Relaxed structures: In0.5Ga0.5As/In0.8125Al0.1875P on In0.375Ga0.625As(001)

Each layer is strained to the substrate's lattice, and an alloy is one quasirandom cell.

Bulk In0.8125Al0.1875P, strained in its (001) plane (In0.8125Al0.1875P), relaxed in r2SCAN+rVV10:
{"group": "C2", "cell": {"a": 11.628, "b": 11.628, "c": 11.574, "beta": 90.0}, "sites": [["Al", "2a", 0, 0.7457, 0], ["Al", "4c", 0.0001, 0.5021, 0.2475], ["In", "2a", 0, 0.2548, 0], ["In", "2b", 0, 0.2549, 0.5], ["In", "2b", 0, 0.7454, 0.5], ["In", "4c", 0.0004, 0.9975, 0.2474], ["In", "4c", 0.2455, 0.5002, 0.5005], ["In", "4c", 0.2456, 0.4999, 0.9997], ["In", "4c", 0.2477, 0.7497, 0.7524], ["In", "4c", 0.2479, 0.7502, 0.2474], ["P", "4c", 0.1124, 0.6249, 0.8751], ["P", "4c", 0.1187, 0.6187, 0.367], ["P", "4c", 0.119, 0.3813, 0.1328], ["P", "4c", 0.1194, 0.3821, 0.6353], ["P", "4c", 0.1197, 0.8679, 0.1147], ["P", "4c", 0.1253, 0.1255, 0.8775], ["P", "4c", 0.1256, 0.8744, 0.6228], ["P", "4c", 0.126, 0.1251, 0.3748]]}

A superlattice of the two layers (5 Al, 24 As, 12 Ga, 31 In and 24 P atoms), relaxed in r2SCAN:
96
Lattice="8.2222 0 0 0 8.2222 0 0 0 35.1235" pbc="T T T"
Ga 4.151 4.145 0.678
Ga 8.178 4.153 0.666
Ga 4.158 8.18 0.696
In 8.181 8.185 0.683
As 2.053 4.145 1.98
As 6.165 4.191 2.113
As 2.163 8.203 2.093
As 6.062 8.132 2.227
In 2.101 2.102 3.61
Ga 6.127 6.123 3.63
In 6.134 2.089 3.675
In 2.09 6.132 3.659
As 8.107 6.164 5.061
As 0.024 2.049 5.177
As 4.224 6.064 5.182
As 4.1 2.165 5.298
In 8.19 4.145 6.709
Ga 4.152 4.152 6.719
In 4.146 8.19 6.719
In 8.181 8.18 6.716
As 2.161 4.219 8.145
As 6.067 4.114 8.257
As 2.052 8.112 8.261
As 6.163 0.007 8.372
In 2.088 2.089 9.676
Ga 6.127 2.095 9.695
Ga 2.095 6.127 9.672
Ga 6.136 6.137 9.682
As 0.005 6.067 11.004
As 8.116 2.161 11.109
As 4.114 6.162 11.113
As 4.212 2.053 11.217
Ga 4.138 4.14 12.542
Ga 8.184 4.149 12.525
In 8.191 8.192 12.544
Ga 4.148 8.186 12.55
As 2.047 4.102 13.853
As 2.165 0.017 13.963
As 6.164 4.216 13.962
As 6.061 8.112 14.072
In 2.1 2.097 15.535
In 6.131 2.087 15.495
In 2.089 6.135 15.483
Ga 6.124 6.128 15.508
As 8.126 6.178 16.912
As 8.206 2.035 17.05
As 4.2 6.042 17.03
As 4.14 2.173 17.168
In 8.18 4.153 18.547
In 4.148 8.176 18.55
Al 4.151 4.153 18.598
In 8.173 8.17 18.603
P 2.148 4.143 19.882
P 6.072 4.225 20.02
P 2.072 8.202 20.002
P 6.135 8.111 20.14
In 2.095 2.097 21.406
In 6.13 2.091 21.45
In 2.091 6.133 21.46
Al 6.13 6.132 21.471
P 8.123 6.152 22.789
P 0.013 2.062 22.855
P 4.21 6.06 22.907
P 4.1 2.159 22.973
Al 4.125 4.123 24.317
In 8.21 4.124 24.317
In 4.123 8.207 24.316
In 8.208 8.204 24.315
P 2.161 4.122 25.678
P 6.061 4.108 25.7
P 6.156 0.002 25.818
P 2.063 8.216 25.795
In 2.096 2.095 27.245
In 6.13 2.094 27.25
In 2.094 6.131 27.238
In 6.127 6.129 27.244
P 8.215 2.073 28.693
P 0.002 6.147 28.668
P 4.123 2.153 28.814
P 4.108 6.069 28.79
Al 4.122 4.125 30.162
In 8.206 4.124 30.186
In 4.124 8.209 30.192
In 8.204 8.207 30.153
P 2.171 4.101 31.516
P 2.042 0.015 31.633
P 6.045 4.211 31.583
P 6.175 8.122 31.7
In 6.134 2.091 33.026
In 2.089 6.132 33.036
Al 6.135 6.13 33.018
In 2.095 2.096 33.083
P 8.115 6.055 34.361
P 8.2 2.168 34.493
P 4.22 6.166 34.467
P 4.144 2.049 34.599
